Relaxed structures: In(101) on ZrO2-ended BaZrO3(001) (cubic perovskite structure)

The metal film is strained to fit the substrate, and the learned potential PET-MAD placed it. DFT then relaxed the substrate's upper half and the film's two nearest planes, with the rest of the film rigid.

The strained film alone (52 In atoms), relaxed in r2SCAN+rVV10:
52
Lattice="4.1933 4.1933 0 -16.7731 12.5798 0 0 0 28.2483" pbc="T T F"
In 1.397 1.514 14.713
In -0.877 3.749 14.715
In 2.35 4.742 14.714
In -6.429 5.018 14.71
In -3.167 5.981 14.699
In 0.046 6.963 14.732
In -8.696 7.272 14.71
In -5.452 8.212 14.701
In -10.913 9.562 14.707
In -7.697 10.491 14.708
In -13.133 11.842 14.716
In -9.934 12.777 14.717
In -12.157 15.066 14.708
In -4.074 9.595 17.349
In -0.488 1.886 17.356
In 2.746 2.861 17.359
In -2.763 4.126 17.35
In 0.485 5.108 17.368
In -5.042 6.371 17.356
In -1.797 7.347 17.357
In -7.298 8.634 17.357
In -12.772 9.944 17.353
In -9.546 10.908 17.358
In -6.336 11.856 17.352
In -15.005 12.216 17.365
In -11.787 13.18 17.363
In -0.065 0.076 19.904
In -2.323 2.334 19.904
In 0.902 3.302 19.904
In -4.581 4.592 19.904
In -1.356 5.56 19.904
In -6.839 6.85 19.904
In -3.613 7.818 19.904
In -9.097 9.108 19.904
In -5.871 10.076 19.904
In -11.355 11.366 19.904
In -8.129 12.334 19.904
In -13.613 13.624 19.904
In -10.387 14.591 19.904
In 1.197 1.338 22.603
In -1.061 3.596 22.603
In 2.164 4.564 22.603
In -3.319 5.854 22.603
In -0.094 6.822 22.603
In -8.803 7.144 22.603
In -5.577 8.112 22.603
In -2.351 9.08 22.603
In -11.061 9.402 22.603
In -7.835 10.37 22.603
In -13.319 11.66 22.603
In -10.093 12.628 22.603
In -12.351 14.886 22.603

The substrate's slab alone (14 Ba, 42 O and 14 Zr atoms), relaxed in r2SCAN+rVV10:
70
Lattice="4.1933 4.1933 0 -16.7731 12.5798 0 0 0 28.2483" pbc="T T F"
O -2.095 2.1 5.5
O 2.098 2.1 5.5
O -6.288 6.293 5.5
O -2.095 6.294 5.5
O -10.482 10.487 5.5
O -6.288 10.487 5.5
O -10.482 14.68 5.5
Ba -4.195 4.19 5.616
Ba -0.001 4.19 5.616
Ba 4.192 4.19 5.616
Ba -8.388 8.383 5.616
Ba -4.195 8.383 5.616
Ba -12.581 12.576 5.616
Ba -8.388 12.576 5.616
Zr -2.097 2.097 7.541
O 0 2.097 7.541
Zr 2.097 2.097 7.541
O -2.097 4.193 7.541
O 2.097 4.193 7.541
O -8.387 6.29 7.541
Zr -6.29 6.29 7.541
O -4.193 6.29 7.541
Zr -2.097 6.29 7.541
O 0 6.29 7.541
O -10.483 8.387 7.541
O -6.29 8.387 7.541
O -2.097 8.387 7.541
O -12.58 10.483 7.541
Zr -10.483 10.483 7.541
O -8.387 10.483 7.541
Zr -6.29 10.483 7.541
O -14.677 12.58 7.541
O -10.483 12.58 7.541
O -12.58 14.676 7.541
Zr -10.483 14.676 7.541
O -2.098 2.096 9.696
O 2.096 2.096 9.696
O -6.291 6.289 9.696
O -2.098 6.289 9.696
O -10.484 10.482 9.696
O -6.291 10.482 9.696
O -10.484 14.676 9.696
Ba -4.194 4.193 9.779
Ba 0 4.193 9.779
Ba 4.193 4.193 9.779
Ba -8.387 8.386 9.779
Ba -4.194 8.386 9.779
Ba -12.58 12.579 9.779
Ba -8.387 12.579 9.779
Zr -2.098 2.095 11.671
O -0.001 2.095 11.702
Zr 2.096 2.095 11.671
O -2.098 4.192 11.702
O 2.095 4.192 11.702
Zr -6.291 6.288 11.671
O -4.194 6.288 11.702
Zr -2.098 6.288 11.671
O -0.001 6.288 11.702
O -10.485 8.385 11.702
O -6.292 8.385 11.701
O -2.098 8.385 11.701
O -12.581 10.482 11.702
Zr -10.484 10.482 11.671
O -8.388 10.482 11.702
Zr -6.291 10.482 11.671
O -4.194 10.482 11.702
O -14.678 12.578 11.702
O -10.485 12.578 11.702
O -12.581 14.675 11.702
Zr -10.484 14.675 11.671

The strained film alone (52 In atoms), relaxed in r2SCAN+rVV10:
52
Lattice="4.1933 4.1933 0 -16.7731 12.5798 0 0 0 28.2483" pbc="T T F"
In 1.584 1.687 13.981
In -3.899 2.977 13.981
In -0.674 3.945 13.981
In 2.552 4.912 13.981
In -6.157 5.235 13.981
In -2.932 6.203 13.981
In -8.415 7.493 13.981
In -5.189 8.461 13.981
In -10.673 9.751 13.981
In -7.447 10.719 13.981
In -12.931 12.009 13.981
In -9.705 12.977 13.981
In -11.963 15.234 13.981
In -0.369 1.946 16.666
In 2.857 2.914 16.666
In -2.627 4.204 16.666
In 0.599 5.172 16.666
In -4.885 6.462 16.666
In -1.659 7.429 16.666
In -7.143 8.72 16.666
In -3.917 9.687 16.666
In -12.626 10.01 16.666
In -9.401 10.978 16.666
In -6.175 11.945 16.666
In -14.884 12.268 16.666
In -11.659 13.236 16.666
In -2.322 2.282 19.221
In 0.904 3.25 19.221
In 4.13 4.218 19.221
In -4.58 4.54 19.221
In -1.354 5.508 19.221
In -6.838 6.798 19.221
In -3.612 7.766 19.221
In -9.095 9.056 19.221
In -5.87 10.024 19.221
In -11.353 11.314 19.221
In -8.128 12.282 19.221
In -13.611 13.572 19.221
In -10.386 14.54 19.221
In 1.198 1.286 21.921
In -1.06 3.544 21.921
In 2.166 4.512 21.921
In -3.318 5.802 21.921
In -0.092 6.77 21.921
In -8.801 7.092 21.921
In -5.576 8.06 21.921
In -2.35 9.028 21.921
In -11.059 9.35 21.921
In -7.833 10.318 21.921
In -13.317 11.608 21.921
In -10.091 12.576 21.921
In -12.349 14.834 21.921
